Relaxed structures from a DFT study of interstitial H near the interface of orthorhombic Hf0.5Zr0.5O2(100) on amorphous SiO2

They can include metastable forms and reference structures, such as a clean host or a free molecule. Learned potentials proposed many of the starting structures, and made any amorphous part.

A periodic cell (HHf25O174Si37Zr25, charge +1), relaxed in r2SCAN:
262
Lattice="11.3069 0 0 0.0483 11.343 0 0 0 25.8547" pbc="T T T"
O 9.672 8.009 -0.001
O 11.19 10.297 0.027
O 6.764 1.037 0.135
O 2.843 6.038 0.202
O 4.917 7.724 0.196
O 7.25 8.841 0.236
O 9.314 1.891 0.265
O 0.293 6.762 0.34
O 2.448 10.953 0.362
O 4.863 4.122 0.643
Zr 2.441 1.866 0.939
Zr 9.091 4.122 0.919
Hf 1.042 4.944 0.893
Hf 3.547 9.349 1.07
Zr 11.311 8.621 1.169
Hf 5.958 2.685 1.325
Zr 4.636 5.97 1.267
Zr 6.854 10.675 1.283
Hf 10.483 0.617 1.42
Hf 8.242 7.416 1.393
O 4.261 1.53 1.75
O 8.817 10.741 1.732
O 10.892 3.691 1.808
O 6.593 6.179 1.878
O 1.866 8.446 1.889
O 7.678 3.348 2.418
O 2.017 3.461 2.43
O 5.335 10.088 2.417
O 0.951 1.104 2.457
O 8.931 5.638 2.567
O 4.179 7.93 2.632
O 9.943 7.934 2.55
O 6.498 1.032 2.736
O 11.053 10.244 2.679
O 3.434 5.58 2.788
O 0.78 6.097 2.949
O 7.497 8.681 2.949
O 3.011 10.697 3.014
O 9.791 1.624 3.096
O 5.314 3.714 3.232
Zr 4.585 0.497 3.616
Zr 0.244 2.851 3.615
Zr 2.448 7.337 3.627
Zr 7.17 5.181 3.678
Zr 9.292 9.699 3.727
Hf 7.981 1.808 4.025
H 5.67 3.224 3.989
Hf 10.363 6.31 4.011
Hf 5.665 8.591 3.971
Hf 1.258 10.887 3.989
Hf 3.312 4.075 4.092
O 3.445 1.962 4.452
O 10.317 4.241 4.496
O 5.863 6.522 4.467
O 1.254 8.783 4.5
O 8.097 11.111 4.515
O 0.496 1.283 5.034
O 9.584 8.096 5.049
O 5.064 10.339 5.034
O 7.284 3.578 5.05
O 2.711 5.826 5.175
O 8.502 5.844 5.21
O 6.167 1.324 5.319
O 1.636 3.553 5.253
O 3.963 8.068 5.251
O 10.725 10.384 5.271
O 4.651 4.227 5.732
O 0.168 6.513 5.737
O 6.976 8.824 5.663
O 2.469 11.069 5.721
O 9.162 2.021 5.76
Zr 2.301 1.784 6.313
Zr 9.117 4.09 6.322
Zr 4.576 6.336 6.304
Zr 0.082 8.633 6.289
Zr 6.849 10.908 6.293
Hf 10.364 0.632 6.628
Hf 8.129 7.441 6.604
Hf 3.657 9.673 6.626
Hf 5.854 2.879 6.721
Hf 1.36 5.145 6.708
O 6.439 6.221 7.099
O 1.938 8.544 7.129
O 4.136 1.731 7.196
O 10.943 3.974 7.174
O 8.678 10.831 7.164
O 0.825 1.125 7.615
O 9.897 7.96 7.647
O 7.634 3.438 7.733
O 3.161 5.654 7.729
O 5.413 10.237 7.666
O 8.785 5.698 7.845
O 11.038 10.222 7.836
O 4.292 7.979 7.86
O 6.529 1.168 7.982
O 1.988 3.395 7.954
O 7.516 8.556 8.323
O 9.765 1.749 8.426
O 5.241 3.952 8.442
O 0.756 6.272 8.363
O 3.065 10.809 8.379
Zr 6.951 5.23 8.938
Zr 2.52 7.445 8.908
Zr 9.216 9.748 8.905
Zr 4.749 0.641 8.992
Zr 0.175 2.888 8.983
Hf 10.21 6.435 9.201
Hf 1.22 10.831 9.168
Hf 5.708 8.71 9.306
Hf 7.938 1.934 9.377
Hf 3.417 4.049 9.38
O 5.696 6.614 9.685
O 1.205 8.775 9.653
O 10.304 4.366 9.827
O 3.523 1.971 9.996
O 8.269 11.281 9.962
O 0.624 1.22 10.134
O 9.608 8.169 10.243
O 2.722 5.837 10.282
O 5.152 10.466 10.275
O 7.304 3.714 10.431
O 8.413 5.992 10.414
O 10.711 10.393 10.38
O 3.896 8.213 10.543
O 6.186 1.465 10.644
O 1.602 3.556 10.644
O 7.031 8.96 10.939
O 11.306 6.558 11.036
O 4.659 4.308 11.068
O 2.258 10.844 11.135
O 9.173 2.215 11.154
Zr 2.185 1.561 11.543
Zr 9.045 4.295 11.522
Zr 4.455 6.417 11.473
Zr 0.146 8.68 11.471
Hf 10.023 0.428 11.697
Zr 6.752 10.971 11.704
Hf 1.236 5.285 11.882
Hf 8.248 7.578 11.856
Hf 5.909 3.06 12.141
O 6.39 6.404 12.166
O 1.849 8.233 12.29
Hf 3.369 9.525 12.335
O 10.872 4.004 12.531
O 0.283 1.496 12.642
O 8.483 11.12 12.598
O 3.016 5.821 12.864
O 9.899 8.207 12.9
O 3.491 0.992 12.976
O 8.785 5.831 13.014
O 10.995 10.346 12.969
O 5.187 10.399 13.116
O 6.103 1.281 13.159
O 7.456 3.833 13.25
O 4.622 7.776 13.192
O 1.906 3.294 13.28
Si 0.292 2.892 13.439
O 7.296 8.325 13.534
O 4.54 3.432 13.6
Si 6.114 7.272 13.583
Si 4.811 0.516 13.809
O 0.802 5.87 13.799
Si 10.346 9.296 14.045
Si 7.817 5.179 14.172
O 2.706 9.878 14.183
Si 3.167 3.519 14.409
Si 2.281 6.134 14.355
O 6.493 6.057 14.63
O 0.318 8.721 14.832
O 11.064 2.71 14.899
O 2.888 4.893 15.204
O 2.554 7.457 15.211
Si 1.885 8.939 15.198
O 9.212 9.614 15.151
O 4.77 0.683 15.431
O 2.853 2.346 15.484
O 8.695 4.994 15.508
O 0.364 0.289 15.985
Si 11.068 1.764 16.211
Si 4.095 1.838 16.386
O 9.528 7.357 16.46
O 9.505 1.58 16.576
O 5.031 3.173 16.554
Si 9.221 8.946 16.647
Si 9.414 5.773 16.75
O 1.801 9.555 16.711
O 10.804 5 17.068
Si 0.56 10.493 17.159
O 0.54 2.614 17.344
O 7.481 3.081 17.295
O 7.797 9.142 17.447
O 10.465 9.681 17.408
Si 8.676 2.162 17.831
Si 6.031 3.592 17.758
O 3.668 1.394 17.889
Si 11.065 3.793 18.136
O 8.636 5.582 18.138
O 6.098 5.163 18.174
O 0.877 11.316 18.517
O 8.048 0.917 18.632
O 9.705 3.078 18.699
Si 7.072 8.915 18.911
Si 7.338 5.815 19.035
O 5.568 2.745 19.055
O 5.452 9.049 19.177
Si 4.257 1.848 19.349
O 7.313 7.386 19.337
O 0.632 4.308 19.366
O 1.223 6.899 19.691
O 7.764 9.973 19.923
Si 8.423 0.077 19.955
Si 0.293 10.952 19.979
O 4.72 0.536 20.144
O 0.509 9.374 20.117
O 10.048 11.268 20.071
O 3.292 2.666 20.385
Si 1.131 5.432 20.376
O 3.053 8.727 20.37
O 7.477 5.065 20.456
Si 1.523 8.232 20.568
Si 4.658 8.784 20.589
O 2.609 5.11 20.915
O 0.968 0.454 21.135
O 7.961 0.946 21.214
O 5.066 4.399 21.174
O 5.136 7.429 21.348
Si 3.561 3.924 21.404
Si 4.684 0.15 21.718
Si 6.558 4.63 21.708
O 0.169 5.513 21.684
O 5.026 9.917 21.694
O 1.101 7.923 22.111
O 7.156 3.263 22.308
O 3.259 0.434 22.367
Si 7.223 1.664 22.417
Si 1.687 0.663 22.545
O 5.755 1.01 22.571
Si 0.445 6.62 22.836
O 6.455 5.777 22.856
Si 5.423 7.031 22.892
O 3.386 3.69 23.01
O 1.401 2.142 23.146
O 4.058 6.7 23.69
O 10.386 6.8 23.678
O 6.142 8.246 23.722
O 1.226 10.934 23.664
O 8.115 1.388 23.752
O 1.579 6.201 23.902
Si 2.521 2.865 24.104
Si 2.784 6.968 24.686
O 3.342 1.776 24.961
Si 7.949 1.887 25.248
O 2.598 8.496 25.186
Si 5.871 8.733 25.218
Si 1.141 11.125 25.246
Si 10.162 6.458 25.257
O 1.873 3.606 25.454
O 10.648 4.79 25.479
O 7.414 3.379 25.617
O 5.211 10.153 25.632
O 0.605 1.253 25.778
O 8.617 5.913 25.809

A periodic cell (HHf25O174Si37Zr25, net moment 1 μB), relaxed in r2SCAN:
262
Lattice="11.3069 0 0 0.0483 11.343 0 0 0 25.8547" pbc="T T T"
O 9.675 7.994 0.041
O 11.197 10.284 0.043
O 6.778 0.987 0.174
O 9.322 1.868 0.235
O 2.846 6.019 0.176
O 4.914 7.689 0.182
O 7.261 8.796 0.238
O 0.31 6.766 0.325
O 2.459 10.94 0.365
O 4.853 4.086 0.641
Zr 2.436 1.866 0.949
Zr 9.099 4.1 0.882
Hf 1.036 4.948 0.907
Hf 3.555 9.333 1.065
Zr 11.288 8.608 1.194
Hf 5.961 2.657 1.34
Zr 4.624 5.935 1.258
Zr 6.868 10.597 1.324
Hf 10.486 0.63 1.427
Hf 8.224 7.353 1.456
O 8.843 10.77 1.739
O 4.249 1.518 1.758
O 10.925 3.619 1.763
O 6.583 6.166 1.824
O 1.867 8.432 1.874
O 7.679 3.319 2.414
O 2.026 3.452 2.44
O 5.277 10.089 2.405
O 0.961 1.097 2.463
O 9.042 5.529 2.467
O 4.178 7.91 2.627
O 9.921 7.937 2.593
O 11.058 10.245 2.688
O 6.489 1.008 2.762
O 3.4 5.572 2.772
O 0.756 6.093 2.938
O 7.459 8.849 2.883
O 2.995 10.691 3.034
O 9.793 1.622 3.111
O 5.298 3.719 3.22
Zr 4.575 0.492 3.616
Zr 0.239 2.855 3.608
Zr 7.2 5.225 3.63
Zr 2.435 7.332 3.612
Zr 9.286 9.728 3.72
Hf 7.969 1.826 4.028
H 5.716 3.313 3.997
Hf 10.315 6.317 4.006
Hf 5.66 8.581 3.967
Hf 1.253 10.892 3.994
Hf 3.316 4.071 4.088
O 3.437 1.958 4.462
O 10.324 4.229 4.499
O 5.823 6.539 4.487
O 1.243 8.781 4.497
O 8.111 11.132 4.543
O 0.496 1.29 5.04
O 5.069 10.336 5.034
O 7.277 3.581 5.077
O 9.566 8.117 5.063
O 2.71 5.828 5.167
O 8.541 5.829 5.246
O 3.936 8.087 5.245
O 6.164 1.321 5.336
O 1.64 3.557 5.262
O 10.726 10.391 5.279
O 4.644 4.227 5.739
O 0.166 6.521 5.724
O 6.978 8.825 5.655
O 2.465 11.072 5.734
O 9.164 2.024 5.768
Zr 2.303 1.791 6.311
Zr 9.115 4.083 6.32
Zr 4.583 6.342 6.273
Zr 0.077 8.632 6.276
Zr 6.852 10.909 6.287
Hf 10.365 0.636 6.623
Hf 8.132 7.437 6.591
Hf 3.656 9.677 6.618
Hf 5.866 2.889 6.708
Hf 1.356 5.154 6.694
O 6.439 6.221 7.105
O 1.933 8.553 7.134
O 4.137 1.738 7.201
O 10.947 3.983 7.183
O 8.678 10.84 7.178
O 0.822 1.13 7.618
O 3.154 5.66 7.726
O 9.894 7.963 7.652
O 5.41 10.245 7.666
O 7.636 3.443 7.752
O 11.037 10.223 7.839
O 8.781 5.704 7.861
O 4.292 7.987 7.861
O 6.532 1.173 7.991
O 1.99 3.398 7.958
O 7.514 8.567 8.325
O 9.766 1.758 8.437
O 5.243 3.96 8.446
O 0.753 6.282 8.361
O 3.065 10.816 8.386
Zr 6.948 5.24 8.932
Zr 2.519 7.448 8.893
Zr 9.216 9.752 8.898
Zr 4.746 0.65 8.981
Zr 0.174 2.896 8.977
Hf 10.207 6.442 9.196
Hf 1.218 10.836 9.16
Hf 5.706 8.72 9.297
Hf 7.935 1.945 9.375
Hf 3.418 4.062 9.365
O 5.694 6.626 9.692
O 1.209 8.78 9.659
O 10.304 4.373 9.834
O 3.527 1.982 10
O 8.28 11.291 9.979
O 0.629 1.224 10.132
O 9.606 8.175 10.247
O 2.722 5.846 10.282
O 5.157 10.475 10.273
O 7.3 3.723 10.441
O 8.411 6 10.421
O 10.713 10.398 10.379
O 6.187 1.474 10.649
O 1.599 3.564 10.645
O 3.893 8.224 10.552
O 7.029 8.967 10.947
O 11.308 6.566 11.037
O 4.655 4.316 11.071
O 2.261 10.851 11.139
O 9.17 2.225 11.162
Zr 2.184 1.57 11.533
Zr 9.045 4.304 11.519
Zr 4.456 6.425 11.469
Zr 0.145 8.686 11.463
Hf 10.01 0.433 11.689
Zr 6.752 10.979 11.7
Hf 1.236 5.292 11.874
Hf 8.245 7.585 11.852
Hf 5.908 3.068 12.131
O 6.391 6.407 12.171
O 1.843 8.244 12.304
Hf 3.365 9.53 12.327
O 10.871 4.016 12.532
O 0.276 1.503 12.638
O 8.48 11.128 12.609
O 3.013 5.832 12.863
O 9.898 8.212 12.9
O 3.484 1.007 12.98
O 8.785 5.838 13.02
O 10.991 10.356 12.967
O 5.179 10.407 13.113
O 6.098 1.29 13.162
O 4.621 7.778 13.199
O 1.905 3.302 13.278
O 7.452 3.838 13.255
Si 0.291 2.899 13.43
O 7.296 8.328 13.541
O 4.542 3.444 13.603
Si 6.113 7.276 13.585
Si 4.805 0.524 13.803
O 0.798 5.879 13.799
Si 10.344 9.306 14.038
Si 7.814 5.183 14.17
O 2.708 9.886 14.189
Si 3.166 3.531 14.403
Si 2.277 6.145 14.35
O 6.493 6.062 14.636
O 0.311 8.738 14.839
O 11.068 2.722 14.894
O 9.206 9.618 15.145
O 2.886 4.903 15.202
O 2.543 7.465 15.218
Si 1.881 8.95 15.198
O 4.761 0.684 15.429
O 2.852 2.361 15.485
O 8.691 4.992 15.51
O 0.363 0.299 15.979
Si 11.075 1.778 16.204
Si 4.09 1.841 16.381
O 9.526 7.359 16.463
O 9.513 1.595 16.576
O 5.04 3.165 16.556
Si 9.216 8.949 16.638
Si 9.412 5.773 16.746
O 1.792 9.566 16.716
O 10.804 5.007 17.069
Si 0.548 10.505 17.155
O 0.549 2.626 17.337
O 7.487 3.071 17.32
O 7.788 9.14 17.435
O 10.452 9.692 17.404
Si 8.693 2.16 17.843
Si 6.032 3.579 17.766
O 3.655 1.4 17.884
Si 11.076 3.802 18.136
O 8.634 5.574 18.134
O 6.094 5.152 18.175
O 0.793 0.003 18.511
O 8.086 0.903 18.639
O 9.722 3.079 18.707
Si 7.072 8.908 18.901
Si 7.337 5.806 19.031
O 5.562 2.728 19.059
O 5.455 9.048 19.174
Si 4.243 1.841 19.35
O 7.31 7.378 19.322
O 0.644 4.319 19.363
O 1.26 6.899 19.69
O 7.778 9.954 19.913
Si 8.432 0.061 19.969
Si 0.299 10.95 19.982
O 4.689 0.519 20.136
O 0.539 9.372 20.065
O 10.052 11.246 20.127
O 3.287 2.66 20.391
Si 1.144 5.437 20.383
O 3.071 8.734 20.396
O 7.476 5.057 20.45
Si 1.538 8.237 20.567
Si 4.678 8.784 20.597
O 2.616 5.101 20.927
O 0.988 0.437 21.136
O 7.933 0.921 21.216
O 5.074 4.373 21.184
O 5.16 7.426 21.343
Si 3.565 3.913 21.419
Si 4.679 0.145 21.716
Si 6.568 4.617 21.71
O 0.165 5.534 21.675
O 5.067 9.921 21.69
O 1.075 7.949 22.098
O 7.189 3.257 22.299
O 3.255 0.392 22.378
Si 7.214 1.657 22.422
Si 1.688 0.647 22.56
O 5.726 1.046 22.552
O 6.468 5.768 22.849
Si 0.438 6.639 22.836
Si 5.436 7.021 22.891
O 3.388 3.679 23.02
O 1.409 2.132 23.142
O 4.064 6.68 23.666
O 10.387 6.818 23.684
O 6.15 8.233 23.719
O 1.216 10.923 23.673
O 8.084 1.351 23.757
O 1.591 6.211 23.869
Si 2.519 2.855 24.117
Si 2.795 6.962 24.673
O 3.34 1.762 24.962
O 2.621 8.491 25.16
Si 5.885 8.699 25.227
Si 7.933 1.843 25.263
Si 10.155 6.463 25.267
Si 1.147 11.107 25.261
O 1.873 3.6 25.457
O 10.66 4.798 25.476
O 7.392 3.337 25.614
O 5.225 10.12 25.636
O 0.616 1.241 25.776
O 8.609 5.905 25.773

A periodic cell (HHf25O174Si37Zr25, charge -1), relaxed in r2SCAN:
262
Lattice="11.3069 0 0 0.0483 11.343 0 0 0 25.8547" pbc="T T T"
O 11.196 10.305 0.034
O 9.683 7.999 0.059
O 6.774 0.975 0.184
O 9.322 1.864 0.209
O 2.846 6.016 0.176
O 4.911 7.665 0.177
O 0.323 6.776 0.313
O 7.263 8.768 0.257
O 2.466 10.938 0.368
O 4.836 4.064 0.641
Zr 9.105 4.089 0.849
Hf 1.028 4.962 0.933
Zr 2.438 1.88 0.957
Hf 3.564 9.333 1.081
Zr 11.286 8.619 1.182
Zr 4.622 5.916 1.262
Zr 6.88 10.566 1.331
Hf 10.496 0.657 1.424
Hf 5.96 2.65 1.355
Hf 8.228 7.318 1.526
O 10.95 3.562 1.728
O 8.863 10.803 1.729
O 4.247 1.505 1.759
O 6.574 6.152 1.821
O 1.872 8.429 1.866
O 7.678 3.307 2.419
O 2.036 3.451 2.449
O 9.116 5.455 2.409
O 5.262 10.077 2.392
O 0.978 1.103 2.464
O 4.179 7.893 2.63
O 9.957 7.965 2.607
O 11.075 10.267 2.677
O 6.49 0.993 2.773
O 3.39 5.563 2.771
O 0.742 6.084 2.925
O 7.465 8.957 2.864
O 2.996 10.68 3.033
O 9.796 1.621 3.122
O 5.284 3.705 3.216
Zr 4.579 0.476 3.614
Zr 0.23 2.869 3.605
Zr 7.245 5.266 3.617
Zr 2.409 7.316 3.595
Zr 9.297 9.757 3.698
Hf 7.963 1.834 4.027
H 5.754 3.372 4
Hf 10.221 6.344 3.988
Hf 5.694 8.533 3.959
Hf 1.258 10.9 3.99
Hf 3.32 4.061 4.087
O 3.43 1.943 4.465
O 10.312 4.21 4.507
O 5.803 6.506 4.497
O 1.248 8.788 4.496
O 8.125 11.142 4.564
O 0.498 1.296 5.043
O 5.081 10.32 5.026
O 7.267 3.575 5.088
O 9.546 8.15 5.083
O 2.707 5.825 5.166
O 3.938 8.081 5.248
O 6.157 1.312 5.343
O 1.642 3.558 5.269
O 8.556 5.8 5.294
O 10.739 10.398 5.275
O 0.15 6.531 5.716
O 6.964 8.81 5.669
O 2.47 11.071 5.739
O 9.158 2.015 5.779
O 4.632 4.215 5.751
Zr 2.304 1.792 6.304
Zr 9.121 4.064 6.327
Zr 4.581 6.335 6.262
Zr 0.077 8.624 6.255
Zr 6.852 10.9 6.275
Hf 10.368 0.63 6.613
Hf 8.137 7.434 6.588
Hf 3.663 9.665 6.6
Hf 5.87 2.887 6.699
Hf 1.342 5.167 6.675
O 6.437 6.22 7.116
O 1.933 8.547 7.135
O 4.137 1.738 7.207
O 10.952 3.985 7.193
O 8.678 10.837 7.187
O 0.819 1.13 7.618
O 3.144 5.661 7.727
O 9.894 7.963 7.662
O 5.407 10.244 7.664
O 7.633 3.441 7.766
O 11.039 10.22 7.837
O 8.779 5.702 7.88
O 4.291 7.988 7.869
O 6.534 1.169 7.997
O 1.99 3.396 7.962
O 7.515 8.568 8.336
O 9.765 1.763 8.444
O 0.748 6.283 8.364
O 3.066 10.813 8.39
O 5.242 3.963 8.451
Zr 6.945 5.242 8.926
Zr 2.515 7.448 8.882
Zr 9.221 9.751 8.89
Zr 4.741 0.648 8.969
Zr 0.177 2.897 8.972
Hf 1.218 10.836 9.15
Hf 10.204 6.446 9.195
Hf 5.704 8.723 9.291
Hf 7.932 1.947 9.371
Hf 3.416 4.068 9.351
O 5.692 6.63 9.702
O 1.21 8.781 9.665
O 10.308 4.375 9.844
O 3.529 1.983 10.003
O 8.287 11.293 9.993
O 0.634 1.223 10.131
O 2.721 5.847 10.284
O 9.604 8.178 10.257
O 5.16 10.476 10.273
O 7.298 3.725 10.449
O 8.409 6.002 10.43
O 10.715 10.4 10.378
O 1.596 3.565 10.649
O 3.89 8.227 10.562
O 6.188 1.476 10.653
O 11.309 6.571 11.042
O 7.022 8.967 10.96
O 4.653 4.317 11.074
O 2.266 10.852 11.142
O 9.167 2.228 11.17
Zr 2.185 1.573 11.525
Zr 9.045 4.306 11.517
Zr 4.458 6.425 11.466
Zr 0.145 8.69 11.46
Hf 9.999 0.433 11.681
Zr 6.753 10.982 11.695
Hf 1.236 5.291 11.868
Hf 8.244 7.587 11.854
Hf 5.909 3.07 12.121
O 6.392 6.402 12.179
O 1.838 8.252 12.317
Hf 3.366 9.529 12.315
O 10.868 4.019 12.54
O 0.271 1.503 12.635
O 8.478 11.128 12.619
O 3.009 5.833 12.862
O 9.897 8.213 12.906
O 3.481 1.018 12.984
O 8.786 5.839 13.025
O 10.99 10.361 12.968
O 5.175 10.41 13.111
O 6.098 1.293 13.162
O 4.622 7.774 13.206
O 1.901 3.304 13.28
O 7.45 3.836 13.26
Si 0.289 2.896 13.427
O 4.543 3.448 13.606
Si 6.113 7.272 13.589
O 7.297 8.322 13.555
Si 4.802 0.528 13.797
O 0.794 5.881 13.799
Si 10.344 9.311 14.035
Si 7.812 5.182 14.168
O 2.714 9.891 14.19
Si 2.273 6.148 14.345
Si 3.165 3.536 14.397
O 6.492 6.058 14.644
O 0.31 8.75 14.846
O 11.07 2.718 14.897
O 2.883 4.907 15.2
O 2.539 7.466 15.218
Si 1.885 8.954 15.191
O 9.21 9.624 15.15
O 4.761 0.69 15.427
O 2.849 2.369 15.485
O 8.69 4.993 15.511
O 0.367 0.299 15.987
Si 11.076 1.777 16.206
Si 4.09 1.847 16.374
O 9.529 7.36 16.466
O 9.514 1.589 16.581
O 5.04 3.173 16.552
Si 9.223 8.951 16.639
Si 9.412 5.773 16.743
O 1.801 9.566 16.715
O 10.803 5.005 17.07
Si 0.558 10.502 17.158
O 0.544 2.625 17.345
O 7.488 3.078 17.309
O 7.795 9.142 17.438
O 10.46 9.69 17.408
Si 8.686 2.162 17.84
Si 6.033 3.585 17.759
O 3.658 1.408 17.879
Si 11.07 3.802 18.14
O 8.637 5.576 18.134
O 6.097 5.158 18.171
O 0.862 11.337 18.515
O 8.062 0.914 18.638
O 9.714 3.08 18.707
Si 7.071 8.908 18.901
Si 7.339 5.807 19.03
O 5.567 2.734 19.051
O 5.453 9.038 19.171
Si 4.247 1.846 19.343
O 7.318 7.38 19.324
O 0.631 4.322 19.369
O 1.249 6.9 19.694
O 7.766 9.961 19.913
Si 8.423 0.066 19.962
Si 0.297 10.955 19.983
O 4.698 0.519 20.119
O 0.537 9.378 20.083
O 10.045 11.247 20.081
O 3.292 2.663 20.384
O 7.476 5.055 20.446
Si 1.135 5.439 20.391
O 3.069 8.724 20.388
Si 1.534 8.236 20.574
Si 4.675 8.776 20.597
O 2.61 5.097 20.922
O 0.95 0.456 21.147
O 7.944 0.92 21.219
O 5.07 4.38 21.172
O 5.165 7.425 21.345
Si 3.564 3.914 21.42
Si 4.67 0.146 21.701
Si 6.563 4.616 21.706
O 0.16 5.538 21.682
O 5.056 9.922 21.681
O 1.075 7.947 22.102
O 3.24 0.402 22.338
O 7.181 3.251 22.285
Si 7.209 1.653 22.422
O 5.719 1.044 22.534
Si 1.678 0.664 22.562
O 6.47 5.763 22.844
Si 0.439 6.64 22.85
Si 5.438 7.018 22.899
O 3.395 3.678 23.017
O 1.409 2.152 23.135
O 4.064 6.671 23.66
O 10.388 6.828 23.69
O 6.156 8.225 23.724
O 1.226 10.935 23.674
O 8.066 1.343 23.757
O 1.603 6.206 23.862
Si 2.52 2.864 24.127
Si 2.799 6.961 24.679
O 3.336 1.755 24.951
O 2.627 8.492 25.149
Si 5.895 8.677 25.241
Si 7.916 1.832 25.268
Si 10.15 6.476 25.279
Si 1.157 11.115 25.267
O 1.885 3.611 25.463
O 10.669 4.809 25.477
O 7.372 3.326 25.609
O 5.231 10.1 25.633
O 0.633 1.254 25.77
O 8.608 5.91 25.762
